Relaxed structures: Pm-3m CsBr(110) on F-43m GaAs(100)

6 cells of CsBr(110) on 10 of GaAs(100), with [001] along [02-1]; the film is strained by +4.6% and −1.4% in the plane and −0.7% along its normal. The learned potential PET-MAD placed the film on the substrate, for up to three pairs of terminations. DFT then relaxed up to 6 Å on each side of the interface, with the rest of the substrate held and the rest of the film rigid, and the same atoms of each slab alone.

The interface (80 As, 36 Br, 36 Cs and 80 Ga atoms), relaxed in r2SCAN+rVV10:
232
Lattice="-3.9949 11.9848 0 -11.9848 -3.9949 0 0 0 51.84" pbc="T T F"
Ga -7.989 -0.001 6.621
Ga 0.001 -0.001 6.621
Ga -11.984 3.994 6.621
Ga -3.994 3.994 6.621
Ga -7.989 7.989 6.621
As -7.993 -2.287 6.715
As -11.991 -1.709 6.715
As -11.988 1.708 6.715
As -3.998 1.708 6.715
As -7.996 2.286 6.715
As -7.993 5.702 6.715
As -11.991 6.281 6.715
As -4.001 6.281 6.715
As -3.998 9.698 6.715
As -7.996 10.276 6.715
Ga -9.991 -2 8.223
Ga -5.997 -1.999 8.222
Ga -9.992 1.996 8.222
Ga -5.996 1.995 8.223
Ga -2.002 1.996 8.222
Ga -13.987 5.991 8.222
Ga -9.991 5.99 8.223
Ga -5.997 5.991 8.222
Ga -2.001 5.99 8.223
Ga -5.996 9.985 8.223
As -9.986 -0.004 9.669
As -5.995 -0.003 9.671
As -1.996 -0.004 9.669
As -13.981 3.991 9.669
As -9.99 3.992 9.671
As -5.991 3.991 9.669
As -2 3.992 9.671
As -13.985 7.987 9.671
As -9.986 7.986 9.669
As -5.995 7.987 9.671
Ga -11.985 0 11.078
Ga -7.99 0 11.078
Ga -3.995 0 11.078
Ga 0 0 11.078
Ga -11.985 3.995 11.078
Ga -7.99 3.995 11.078
Ga -3.995 3.995 11.078
Ga -11.985 7.99 11.078
Ga -7.99 7.99 11.078
Ga -3.995 7.99 11.078
As -11.985 -1.998 12.49
As -7.99 -1.997 12.49
As -11.985 1.998 12.49
As -7.99 1.998 12.49
As -3.995 1.998 12.49
As -11.985 5.992 12.49
As -7.99 5.992 12.49
As -3.995 5.992 12.49
As -7.99 9.987 12.49
As -3.995 9.987 12.49
Ga -9.987 -1.997 13.903
Ga -5.992 -1.998 13.903
Ga -9.987 1.998 13.903
Ga -5.992 1.998 13.903
Ga -1.998 1.998 13.903
Ga -13.982 5.992 13.903
Ga -9.987 5.992 13.903
Ga -5.992 5.992 13.903
Ga -1.998 5.992 13.903
Ga -5.992 9.987 13.903
As -9.987 0 15.315
As -5.992 0 15.315
As -1.997 0 15.315
As -13.982 3.995 15.315
As -9.987 3.995 15.315
As -5.992 3.995 15.315
As -1.997 3.995 15.315
As -13.982 7.99 15.315
As -9.987 7.99 15.315
As -5.992 7.99 15.315
Ga -11.985 0 16.728
Ga -7.99 0 16.728
Ga -3.995 0 16.728
Ga 0 0 16.728
Ga -11.985 3.995 16.728
Ga -7.99 3.995 16.728
Ga -3.995 3.995 16.728
Ga -11.985 7.99 16.728
Ga -7.99 7.99 16.728
Ga -3.995 7.99 16.728
As -11.985 -1.998 18.14
As -7.99 -1.997 18.14
As -11.985 1.998 18.14
As -7.99 1.998 18.14
As -3.995 1.998 18.14
As -11.985 5.992 18.14
As -7.99 5.992 18.14
As -3.995 5.992 18.14
As -7.99 9.987 18.14
As -3.995 9.987 18.14
Ga -9.987 -1.997 19.552
Ga -5.992 -1.998 19.552
Ga -9.987 1.998 19.552
Ga -5.992 1.998 19.552
Ga -1.998 1.998 19.552
Ga -13.982 5.992 19.552
Ga -9.987 5.992 19.552
Ga -5.992 5.992 19.552
Ga -1.998 5.992 19.552
Ga -5.992 9.987 19.552
As -9.987 0 20.965
As -5.992 0 20.965
As -1.997 0 20.965
As -13.982 3.995 20.965
As -9.987 3.995 20.965
As -5.992 3.995 20.965
As -1.997 3.995 20.965
As -13.982 7.99 20.965
As -9.987 7.99 20.965
As -5.992 7.99 20.965
Ga -11.985 -0.015 22.373
Ga -7.988 -0.022 22.384
Ga -3.998 -0.013 22.376
Ga 0 -0.001 22.386
Ga -11.985 4.017 22.373
Ga -7.99 3.998 22.378
Ga -3.995 3.975 22.373
Ga -11.982 8.005 22.376
Ga -7.992 8.014 22.385
Ga -3.995 8.008 22.374
As -11.969 -1.997 23.803
As -7.962 -2.007 23.812
As -11.986 2.003 23.758
As -7.968 1.99 23.781
As -3.994 1.979 23.781
As -11.991 6.013 23.784
As -8.012 6.004 23.784
As -3.996 5.99 23.759
As -8.022 9.999 23.813
As -4.016 9.988 23.807
Ga -9.946 -2.03 25.232
Ga -9.989 1.991 25.182
Ga -5.965 1.968 25.238
Ga -2.006 1.952 25.211
Ga -13.979 6.037 25.215
Ga -10.019 6.031 25.239
Ga -5.991 6.004 25.188
Ga -1.998 5.993 25.187
Ga -6.041 10.021 25.236
Ga -5.995 -1.992 25.299
Ga -7.991 4.003 26.571
Ga -11.958 0.014 26.721
As -9.68 0.022 26.711
As -1.734 0 26.723
As -13.716 3.996 26.705
As -10.264 3.994 26.729
As -5.717 4.001 26.732
As -2.267 3.991 26.7
As -14.256 7.993 26.723
As -6.303 7.973 26.719
Ga -4.025 7.969 26.728
As -6.223 0.008 26.777
As -9.764 7.992 26.778
Ga -3.96 0.221 27.434
Ga -12.029 7.798 27.433
Br -3.906 1.144 29.774
Br -12.106 6.992 29.817
Cs -7.801 1.905 29.907
Cs -8.236 6.208 29.922
Cs -0.035 0.091 30.069
Cs -6.023 -1.929 30.182
Br -4.827 5.192 30.327
Br -6.344 9.279 30.344
Br -9.71 -1.123 30.364
Cs -13.329 0.146 30.363
Br -11.185 2.99 30.354
Cs -2.695 8.054 30.368
Br -6.653 0.112 33.099
Br -8.011 4.081 33.086
Br -9.375 8.053 33.112
Cs -8.991 -2.935 33.24
Cs -3.044 -0.88 33.23
Cs -10.337 1.056 33.215
Br -0.802 2.024 33.161
Cs -4.452 3.101 33.16
Cs -11.578 5.07 33.175
Br -15.241 6.154 33.165
Cs -5.698 7.113 33.206
Br -14.011 2.093 33.292
Cs -12.011 -3.905 36.167
Cs -6.018 -1.907 36.167
Br -9.681 -0.909 36.167
Cs -13.342 0.09 36.167
Br -3.688 1.089 36.167
Cs -7.35 2.088 36.167
Br -11.012 3.086 36.167
Cs -14.674 4.085 36.167
Br -5.02 5.084 36.167
Cs -8.682 6.083 36.167
Br -12.344 7.081 36.167
Br -6.351 9.079 36.167
Cs -9.015 -2.906 39.164
Br -12.677 -1.907 39.164
Cs -3.022 -0.909 39.164
Br -6.684 0.09 39.164
Cs -10.346 1.089 39.164
Br -14.008 2.088 39.164
Cs -4.354 3.086 39.164
Br -8.016 4.085 39.164
Cs -11.678 5.084 39.164
Br -15.34 6.083 39.164
Cs -5.685 7.081 39.164
Br -9.348 8.08 39.164
Cs -11.999 -3.896 42.172
Cs -6.006 -1.899 42.172
Br -9.687 -0.912 42.177
Cs -13.33 0.099 42.172
Br -3.695 1.085 42.177
Cs -7.338 2.096 42.172
Br -11.019 3.083 42.177
Cs -14.662 4.094 42.172
Br -5.027 5.08 42.177
Cs -8.67 6.091 42.172
Br -12.351 7.078 42.177
Br -6.358 9.075 42.177
Cs -9.015 -2.908 45.156
Cs -3.023 -0.91 45.156
Br -6.688 0.086 45.166
Cs -10.347 1.087 45.156
Br -0.695 2.083 45.166
Cs -4.355 3.085 45.156
Br -8.019 4.081 45.166
Cs -11.679 5.082 45.156
Br -2.027 6.078 45.166
Cs -5.686 7.08 45.156
Br -9.351 8.076 45.166
Br -3.359 10.073 45.166

The strained slab of Pm-3m CsBr(110) alone (36 Br and 36 Cs atoms), relaxed in r2SCAN+rVV10:
72
Lattice="-3.9949 11.9848 0 -11.9848 -3.9949 0 0 0 28.8" pbc="T T F"
Cs -6.034 -1.905 6.906
Br -9.684 -0.903 6.9
Cs -13.337 0.092 6.916
Cs -0.038 0.098 6.912
Br -3.694 1.095 6.902
Cs -7.346 2.092 6.912
Br -11.013 3.093 6.891
Cs -14.67 4.088 6.905
Br -5.021 5.085 6.887
Cs -8.679 6.084 6.903
Br -12.353 7.089 6.89
Br -6.359 9.083 6.892
Cs -9.007 -2.915 9.89
Br -12.674 -1.901 9.887
Cs -3.022 -0.905 9.892
Br -6.685 0.096 9.888
Cs -10.338 1.095 9.891
Br -14.009 2.094 9.879
Cs -4.346 3.097 9.895
Br -8.013 4.094 9.874
Cs -11.678 5.09 9.883
Br -15.34 6.086 9.878
Cs -5.681 7.083 9.888
Br -9.349 8.083 9.881
Cs -12.008 -3.903 12.913
Cs -6.016 -1.905 12.913
Br -9.678 -0.906 12.913
Cs -13.34 0.092 12.913
Br -3.686 1.091 12.913
Cs -7.348 2.09 12.913
Br -11.01 3.089 12.913
Cs -14.672 4.087 12.913
Br -5.017 5.086 12.913
Cs -8.679 6.085 12.913
Br -12.341 7.083 12.913
Br -6.349 9.081 12.913
Cs -9.012 -2.904 15.911
Br -12.674 -1.905 15.911
Cs -3.02 -0.907 15.911
Br -6.682 0.092 15.911
Cs -10.344 1.091 15.911
Br -14.006 2.09 15.911
Cs -4.352 3.089 15.911
Br -8.014 4.087 15.911
Cs -11.676 5.086 15.911
Br -15.338 6.085 15.911
Cs -5.683 7.083 15.911
Br -9.345 8.082 15.911
Cs -11.996 -3.894 18.918
Cs -6.004 -1.897 18.918
Br -9.685 -0.91 18.924
Cs -13.328 0.101 18.918
Br -3.693 1.087 18.924
Cs -7.336 2.098 18.918
Br -11.017 3.085 18.924
Cs -14.66 4.096 18.918
Br -5.024 5.082 18.924
Cs -8.667 6.093 18.918
Br -12.348 7.08 18.924
Br -6.356 9.077 18.924
Cs -9.013 -2.905 21.903
Br -12.678 -1.909 21.913
Cs -3.021 -0.908 21.903
Br -6.685 0.088 21.913
Cs -10.345 1.089 21.903
Br -14.009 2.086 21.913
Cs -4.352 3.087 21.903
Br -8.017 4.083 21.913
Cs -11.676 5.084 21.903
Br -15.341 6.08 21.913
Cs -5.684 7.082 21.903
Br -9.349 8.078 21.913

The interface (80 As, 36 Br, 36 Cs and 80 Ga atoms), relaxed in r2SCAN+rVV10:
232
Lattice="-3.9949 11.9848 0 -11.9848 -3.9949 0 0 0 56" pbc="T T F"
As -7.987 -2.018 7.299
As -11.982 1.977 7.299
As -3.993 1.977 7.299
As -7.987 5.972 7.299
As -3.993 9.967 7.299
Ga -9.488 -2.001 9.084
Ga -6.496 -2.001 9.091
Ga -13.483 1.994 9.084
Ga -10.49 1.994 9.091
Ga -5.493 1.994 9.084
Ga -2.501 1.994 9.091
Ga -14.485 5.989 9.091
Ga -9.488 5.989 9.084
Ga -6.496 5.989 9.091
Ga -5.493 9.984 9.084
As -9.986 -0.004 10.412
As -5.993 -0.001 10.41
As -1.997 -0.004 10.412
As -13.981 3.991 10.412
As -9.988 3.994 10.41
As -5.991 3.991 10.412
As -1.999 3.994 10.41
As -13.983 7.989 10.41
As -9.986 7.986 10.412
As -5.993 7.989 10.41
Ga -11.985 -3.973 11.843
Ga -11.986 -0.021 11.842
Ga -7.99 0.022 11.843
Ga -3.996 -0.021 11.842
Ga -11.985 4.017 11.843
Ga -7.991 3.974 11.842
Ga -3.995 4.017 11.843
Ga -11.986 7.969 11.842
Ga -7.99 8.012 11.843
Ga -3.996 7.969 11.842
As -11.985 -1.998 13.258
As -7.99 -1.997 13.258
As -11.985 1.998 13.258
As -7.99 1.998 13.258
As -3.995 1.998 13.258
As -11.985 5.992 13.258
As -7.99 5.992 13.258
As -3.995 5.992 13.258
As -7.99 9.987 13.258
As -3.995 9.987 13.258
Ga -9.987 -1.997 14.671
Ga -5.992 -1.998 14.671
Ga -9.987 1.998 14.671
Ga -5.992 1.998 14.671
Ga -1.998 1.998 14.671
Ga -13.982 5.992 14.671
Ga -9.987 5.992 14.671
Ga -5.992 5.992 14.671
Ga -1.998 5.992 14.671
Ga -5.992 9.987 14.671
As -9.987 0 16.083
As -5.992 0 16.083
As -1.997 0 16.083
As -13.982 3.995 16.083
As -9.987 3.995 16.083
As -5.992 3.995 16.083
As -1.997 3.995 16.083
As -13.982 7.99 16.083
As -9.987 7.99 16.083
As -5.992 7.99 16.083
Ga -11.985 0 17.495
Ga -7.99 0 17.495
Ga -3.995 0 17.495
Ga 0 0 17.495
Ga -11.985 3.995 17.495
Ga -7.99 3.995 17.495
Ga -3.995 3.995 17.495
Ga -11.985 7.99 17.495
Ga -7.99 7.99 17.495
Ga -3.995 7.99 17.495
As -11.985 -1.998 18.908
As -7.99 -1.997 18.908
As -11.985 1.998 18.908
As -7.99 1.998 18.908
As -3.995 1.998 18.908
As -11.985 5.992 18.908
As -7.99 5.992 18.908
As -3.995 5.992 18.908
As -7.99 9.987 18.908
As -3.995 9.987 18.908
Ga -9.987 -1.997 20.32
Ga -5.992 -1.998 20.32
Ga -9.987 1.998 20.32
Ga -5.992 1.998 20.32
Ga -1.998 1.998 20.32
Ga -13.982 5.992 20.32
Ga -9.987 5.992 20.32
Ga -5.992 5.992 20.32
Ga -1.998 5.992 20.32
Ga -5.992 9.987 20.32
As -9.987 0 21.733
As -5.992 0 21.733
As -1.997 0 21.733
As -13.982 3.995 21.733
As -9.987 3.995 21.733
As -5.992 3.995 21.733
As -1.997 3.995 21.733
As -13.982 7.99 21.733
As -9.987 7.99 21.733
As -5.992 7.99 21.733
Ga -11.985 0 23.145
Ga -7.99 0 23.145
Ga -3.995 0 23.145
Ga 0 0 23.145
Ga -11.985 3.995 23.145
Ga -7.99 3.995 23.145
Ga -3.995 3.995 23.145
Ga -11.985 7.99 23.145
Ga -7.99 7.99 23.145
Ga -3.995 7.99 23.145
As -11.98 1.999 24.546
As -3.993 1.998 24.538
As -11.996 -1.999 24.562
As -7.992 -2.001 24.551
As -7.983 1.998 24.56
As -11.99 5.995 24.567
As -7.985 5.996 24.557
As -3.992 5.981 24.583
As -8 9.997 24.588
As -4 9.985 24.558
Ga -9.981 -2.036 25.96
Ga -6.031 -1.999 26.004
Ga -13.948 1.998 25.986
Ga -9.997 2.019 25.962
Ga -5.966 1.987 25.96
Ga -2.026 2.007 25.972
Ga -14.005 5.959 25.985
Ga -9.971 6.038 25.974
Ga -6.014 5.981 26
Ga -5.975 10.001 25.998
As -9.988 -0.011 27.333
As -5.994 0.016 27.44
As -2.029 0.048 27.432
As -5.962 3.94 27.427
As -13.948 3.964 27.446
As -9.971 4.041 27.374
As -1.99 3.995 27.44
As -14.003 7.949 27.405
As -5.986 7.991 27.409
As -10.01 8.012 27.468
Ga -11.995 -3.465 28.74
Ga -11.932 -0.468 28.733
Ga -8.038 0.46 28.723
Ga -7.994 3.498 28.716
Ga -3.99 7.436 28.735
Ga -4.007 -0.559 28.782
Ga -11.926 4.543 28.766
Ga -3.983 4.536 28.775
Ga -12.038 7.439 28.787
Ga -7.966 8.517 28.756
As -8.778 1.987 30.324
As -11.349 -1.96 30.43
As -4.462 5.986 30.537
As -12.037 5.987 30.621
As -7.526 9.962 30.55
Br -3.82 1.135 33.54
Br -11.166 3.197 33.529
Cs -1.508 4.132 33.471
Cs -8.862 6.141 33.527
Cs -2.761 8.163 33.55
Cs -6.178 -1.803 33.562
Br -9.801 -0.797 33.596
Cs -0.188 0.149 33.633
Br -6.456 9.098 33.6
Cs -7.417 2.167 33.741
Br -5.173 5.134 33.656
Br -12.485 7.212 33.657
Cs -3.162 -0.849 36.545
Cs -10.513 1.18 36.526
Br -0.834 2.168 36.537
Br -2.155 6.146 36.518
Br -9.478 8.154 36.525
Cs -9.154 -2.801 36.577
Br -6.8 0.147 36.591
Cs -4.445 3.146 36.571
Br -8.166 4.181 36.57
Cs -11.811 5.154 36.562
Cs -5.819 7.148 36.572
Br -3.485 10.139 36.552
Cs -6.152 -1.834 39.544
Br -9.814 -0.835 39.544
Cs -0.159 0.163 39.544
Br -3.821 1.162 39.544
Cs -7.483 2.161 39.544
Br -11.145 3.16 39.544
Cs -1.491 4.158 39.544
Br -5.153 5.157 39.544
Cs -8.815 6.156 39.544
Br -12.477 7.155 39.544
Cs -2.822 8.153 39.544
Br -6.484 9.152 39.544
Cs -9.148 -2.833 42.542
Cs -3.155 -0.835 42.542
Br -6.817 0.163 42.542
Cs -10.479 1.162 42.542
Br -0.825 2.161 42.542
Cs -4.487 3.16 42.542
Br -8.149 4.158 42.542
Cs -11.811 5.157 42.542
Br -2.157 6.156 42.542
Cs -5.819 7.155 42.542
Br -9.481 8.153 42.542
Br -3.488 10.151 42.542
Cs -6.14 -1.826 45.549
Cs -0.147 0.172 45.549
Cs -7.471 2.169 45.549
Cs -1.479 4.167 45.549
Cs -8.803 6.164 45.549
Cs -2.811 8.162 45.549
Br -9.821 -0.839 45.555
Br -3.828 1.159 45.555
Br -11.152 3.156 45.555
Br -5.16 5.154 45.555
Br -12.484 7.151 45.555
Br -6.491 9.149 45.555
Cs -9.149 -2.834 48.534
Cs -3.156 -0.837 48.534
Br -6.821 0.159 48.544
Cs -10.48 1.161 48.534
Br -0.828 2.157 48.544
Cs -4.488 3.158 48.534
Br -8.153 4.154 48.544
Cs -11.812 5.155 48.534
Br -2.16 6.152 48.544
Cs -5.819 7.153 48.534
Br -9.484 8.149 48.544
Br -3.492 10.147 48.544
